Relaxed surfaces of AcSi2 (P6/mmm)

Miller indices refer to the conventional cell with roughly a = 4.2 Å, c = 4.6 Å. A slab's termination, or an adsorbate's site, needn't be the most stable one. Unless it was free, the lattice is the bulk crystal's, which may come from another functional.

A (21-33) slab (10 Ac and 20 Si atoms), relaxed in r2SCAN+rVV10:
30
Lattice="6.2451 0 0 -1.4054 10.9954 0 0 0 25.3691" pbc="T T F"
Si 0.344 8.854 8.005
Ac 3.448 7.679 8.195
Si 0.349 6.511 8.3
Si 0.38 1.623 8.999
Ac 3.412 0.434 9.228
Si -1.21 10.245 9.163
Si 5.072 5.457 9.79
Ac 1.994 4.254 10.134
Si 5.065 3.015 10.193
Si 3.774 9.286 11.012
Ac 0.614 8.072 11.199
Si 3.754 6.876 11.26
Si 3.794 2.084 12.07
Ac 0.608 0.882 12.229
Si 2.306 10.694 12.353
Si 2.375 5.868 13.016
Ac 5.478 4.685 13.14
Si 2.293 3.484 13.299
Si 0.928 9.687 14.109
Ac 4.068 8.491 14.17
Si 0.907 7.276 14.357
Ac 4.093 1.313 15.235
Si 1.022 2.552 15.176
Si 1.015 0.11 15.579
Ac 2.675 5.134 16.141
Si -0.353 6.317 16.206
Si 5.707 3.945 16.37
Si 4.333 10.052 17.069
Ac 1.233 8.884 17.174
Si 4.338 7.709 17.365

A (21-32) slab (20 Ac and 40 Si atoms), relaxed in r2SCAN+rVV10:
60
Lattice="9.574 0 0 0.8135 12.4636 0 0 0 27.5998" pbc="T T F"
Ac 10.282 12.443 8.151
Si 6.98 4.64 8.41
Si 7.458 10.952 8.449
Si 8.709 3.022 8.728
Si 9.263 9.467 8.793
Ac 6.411 7.803 9.149
Ac 5.853 1.585 9.233
Si 2.887 0.097 9.424
Si 3.454 6.419 9.512
Si 5.032 4.636 9.786
Si 5.482 10.876 9.776
Ac 2.125 3.279 10.277
Ac 2.634 9.496 10.309
Si 9.277 7.977 10.653
Si 8.789 1.735 10.761
Si 1.496 6.34 10.879
Si 1.088 0.2 11.022
Ac 8.131 4.89 11.449
Ac 8.509 11.138 11.573
Si 5.139 3.468 11.9
Si 5.652 9.661 11.868
Si 6.89 1.843 12.238
Si 7.412 8.039 12.183
Ac 4.017 0.327 12.634
Ac 4.49 6.574 12.638
Si 1.538 5.151 13.021
Si 1.934 11.285 13.018
Si 3.241 3.495 13.34
Si 3.758 9.722 13.315
Ac 0.379 1.999 13.799
Ac 0.841 8.246 13.801
Si 7.036 0.524 14.284
Si 7.553 6.75 14.26
Si 9.257 5.094 14.579
Si 9.674 11.424 14.582
Ac 6.304 3.671 14.961
Ac 6.777 9.918 14.966
Si 3.382 2.206 15.417
Si 3.905 8.403 15.362
Si 5.142 0.584 15.731
Si 5.655 6.778 15.7
Ac 3.099 11.571 16.027
Ac 2.663 5.355 16.151
Si 9.706 10.045 16.578
Si 9.299 3.906 16.72
Si 2.005 8.51 16.838
Si 1.517 2.268 16.947
Ac 8.161 0.749 17.291
Ac 8.669 6.967 17.323
Si 5.762 5.61 17.814
Si 6.126 11.833 17.823
Si 7.34 3.826 18.088
Si 7.907 10.148 18.175
Ac 4.941 8.661 18.367
Ac 4.384 2.442 18.45
Si 1.532 0.778 18.807
Si 2.085 7.224 18.872
Si 3.814 5.605 19.19
Si 4.15 11.757 19.15
Ac 1.325 10.266 19.449

A (31-41) slab (11 Ac and 22 Si atoms), relaxed in r2SCAN+rVV10:
33
Lattice="6.2451 0 0 2.6525 11.4636 0 0 0 25.9616" pbc="T T F"
Si 1.774 0.41 8.063
Ac 4.194 8.722 8.238
Si 3.818 5.508 8.339
Si 5.072 3.589 8.931
Ac 4.884 0.299 9.056
Si 7.307 8.435 9.244
Ac 1.972 3.171 9.855
Si 2.295 6.459 9.894
Si 4.48 11.317 10.293
Si 5.849 9.422 10.906
Ac 5.522 6.158 11
Si 5.143 2.918 11.218
Si 0.269 0.96 11.8
Ac 2.744 9.145 12.059
Si 2.452 5.948 12.229
Si 3.553 3.891 12.724
Ac 3.434 0.65 12.981
Si 5.968 8.873 13.237
Si 7.069 6.816 13.732
Ac 6.777 3.62 13.903
Si 0.354 0.341 14.161
Si 4.379 9.846 14.744
Ac 3.999 6.606 14.962
Si 3.673 3.342 15.056
Si 5.042 1.448 15.668
Si 7.227 6.305 16.067
Ac 7.549 9.593 16.107
Si 2.214 4.33 16.718
Ac 1.985 1.002 16.905
Si 4.449 9.175 17.03
Si 5.703 7.257 17.623
Ac 5.327 4.042 17.723
Si 5.095 0.891 17.898

A (11-22) slab (10 Ac and 20 Si atoms), relaxed in r2SCAN+rVV10:
30
Lattice="6.2451 0 0 0 7.2567 0 0 0 29.7812" pbc="T T F"
Si 1.793 2.449 7.984
Ac 4.889 3.628 8.036
Si 1.793 4.808 7.984
Si 0.262 1.224 9.348
Si 0.262 6.032 9.348
Ac 3.433 0 9.49
Si 5.189 2.422 11
Si 5.189 4.835 11
Ac 2.032 3.628 11.074
Si 3.741 1.203 12.532
Si 3.741 6.054 12.532
Ac 0.601 0 12.568
Si 2.35 2.42 14.116
Ac 5.467 3.628 14.124
Si 2.35 4.837 14.116
Ac 4.055 0 15.657
Si 0.926 1.209 15.665
Si 0.926 6.048 15.665
Si 5.78 2.425 17.249
Ac 2.675 3.628 17.213
Si 5.78 4.832 17.249
Ac 1.244 0 18.707
Si 4.332 1.207 18.781
Si 4.332 6.05 18.781
Ac 6.088 3.628 20.292
Si 3.014 2.404 20.433
Si 3.014 4.853 20.433
Ac 4.632 0 21.745
Si 1.483 1.18 21.797
Si 1.483 6.077 21.797

A (21-31) slab (10 Ac and 20 Si atoms), relaxed in r2SCAN+rVV10:
30
Lattice="6.2451 0 0 -0.7818 8.573 0 0 0 28.0729" pbc="T T F"
Si 2.358 8.12 8.05
Ac 3.437 2.768 8.287
Si 3.56 6.063 8.386
Si 0.307 2.367 9.212
Ac 0.518 5.678 9.466
Si 1.581 0.326 9.661
Si 3.699 5.147 10.588
Ac 4.024 8.439 10.793
Si 5.076 3.167 10.95
Si 0.923 7.981 11.904
Ac 1.994 2.686 12.118
Si 2.221 5.989 12.26
Si 5.159 2.203 13.173
Ac 5.427 5.503 13.383
Si 0.26 0.24 13.615
Si 2.393 5.005 14.458
Ac 2.689 8.315 14.69
Si 3.738 3.042 14.9
Si -0.35 7.83 15.813
Ac 0.659 2.56 15.955
Si 0.948 5.838 16.169
Si 3.821 2.079 17.122
Ac 4.092 5.379 17.28
Si 5.198 0.098 17.485
Si 1.071 4.92 18.412
Ac 1.353 8.14 18.607
Si 2.346 2.878 18.861
Si 4.556 7.756 19.687
Ac 5.461 2.477 19.786
Si -0.487 5.699 20.023

A (30-32) slab (20 Ac and 40 Si atoms), relaxed in r2SCAN+rVV10:
60
Lattice="4.1897 0 0 0 31.3489 0 0 0 26.5203" pbc="T T F"
Si 2.095 2.31 8.017
Si 2.095 28.821 8.003
Ac 0 31.294 7.993
Si 0 27.927 8.805
Si 0 12.179 9.026
Ac 2.095 9.804 9.068
Si 0 23.014 9.061
Ac 2.095 25.494 9.064
Si 0 7.318 9.201
Ac 0 3.994 9.853
Si 2.095 22.138 9.888
Si 2.095 6.491 10.125
Ac 0 19.725 10.137
Si 2.095 1.503 10.158
Si 2.095 17.217 10.161
Ac 2.095 13.913 10.812
Si 0 0.708 11.095
Si 0 16.416 11.112
Si 0 27.1 11.126
Si 0 11.4 11.185
Ac 2.095 29.557 11.176
Si 2.095 10.676 12.147
Si 2.095 26.379 12.106
Si 2.095 21.378 12.234
Ac 0 23.882 12.222
Ac 0 8.188 12.323
Si 2.095 5.767 12.448
Si 0 4.784 13.075
Ac 2.095 2.355 13.216
Si 0 20.651 13.175
Ac 2.095 18.17 13.304
Si 0 31.223 13.345
Si 0 15.741 13.445
Si 2.095 14.757 14.072
Ac 0 12.337 14.197
Ac 0 27.991 14.299
Si 2.095 30.496 14.286
Si 2.095 9.849 14.373
Si 2.095 25.495 14.414
Si 0 9.125 15.336
Ac 2.095 22.317 15.344
Si 0 4.109 15.409
Si 0 19.817 15.425
Si 0 24.774 15.394
Ac 2.095 6.612 15.708
Ac 0 0.8 16.383
Si 2.095 3.308 16.359
Si 2.095 14.033 16.395
Si 2.095 19.022 16.362
Si 2.095 29.736 16.632
Ac 0 16.531 16.667
Si 0 13.207 17.319
Si 0 8.346 17.494
Ac 2.095 10.72 17.452
Ac 2.095 26.38 17.457
Si 0 28.86 17.459
Si 0 23.946 17.716
Si 2.095 18.214 18.503
Ac 0 20.58 18.528
Si 2.095 23.053 18.517

A (30-32) slab (30 Ac and 60 Si atoms), relaxed in r2SCAN+rVV10:
90
Lattice="4.1897 0 0 0 31.3489 0 0 0 31.8805" pbc="T T F"
Si 2.095 2.325 8.044
Si 2.095 28.807 8.011
Ac 0 31.291 8.004
Si 0 27.943 8.847
Si 0 7.376 9.117
Ac 2.095 9.858 9.106
Si 0 12.244 9.14
Si 0 23.013 9.051
Ac 2.095 25.505 9.063
Ac 0 4.023 9.862
Si 2.095 22.147 9.89
Si 2.095 6.561 9.98
Si 2.095 1.471 10.171
Si 2.095 17.24 10.186
Ac 0 19.727 10.151
Ac 2.095 13.911 10.965
Si 0 0.744 11.115
Si 0 16.41 11.054
Si 0 27.077 11.144
Si 0 11.339 11.247
Ac 2.095 29.545 11.195
Si 2.095 26.358 12.116
Si 2.095 5.622 12.198
Si 2.095 10.673 12.232
Si 2.095 21.332 12.219
Ac 0 23.826 12.243
Ac 0 8.131 12.306
Si 0 4.872 13.089
Si 0 20.621 13.192
Ac 2.095 2.376 13.262
Si 0 15.573 13.333
Si 0 31.167 13.303
Ac 2.095 18.087 13.352
Si 2.095 14.767 14.174
Si 2.095 30.52 14.282
Si 2.095 9.706 14.412
Ac 0 12.252 14.35
Si 2.095 25.399 14.371
Ac 0 27.941 14.359
Si 0 3.972 15.352
Ac 2.095 6.49 15.404
Si 0 9.048 15.427
Ac 2.095 22.181 15.421
Si 0 24.736 15.399
Si 0 19.656 15.465
Si 2.095 3.294 16.416
Ac 0 0.769 16.459
Si 2.095 13.902 16.453
Ac 0 16.46 16.477
Si 2.095 18.978 16.529
Si 2.095 29.563 16.481
Ac 2.095 10.698 17.53
Si 0 13.244 17.469
Ac 2.095 26.358 17.521
Si 0 28.9 17.509
Si 0 23.779 17.599
Si 0 8.183 17.707
Ac 0 4.863 18.528
Si 2.095 7.377 18.548
Ac 0 20.574 18.619
Si 2.095 23.132 18.578
Si 2.095 2.329 18.689
Si 2.095 18.078 18.791
Si 0 12.277 19.649
Ac 2.095 14.819 19.574
Ac 2.095 30.473 19.637
Si 0 1.618 19.661
Si 0 17.328 19.682
Si 0 27.941 19.764
Si 2.095 11.611 20.634
Ac 0 24.754 20.685
Si 2.095 27.222 20.736
Si 2.095 6.54 20.826
Si 2.095 22.206 20.766
Ac 0 9.039 20.915
Ac 2.095 3.223 21.73
Si 0 5.71 21.694
Si 0 21.479 21.709
Si 0 16.389 21.9
Si 0 0.803 21.991
Ac 2.095 18.927 22.018
Si 2.095 10.706 22.741
Ac 0 13.092 22.775
Si 2.095 15.574 22.764
Ac 0 28.794 22.818
Si 2.095 31.286 22.829
Si 2.095 26.356 23.033
Si 0 20.625 23.836
Ac 2.095 23.008 23.876
Si 0 25.492 23.87
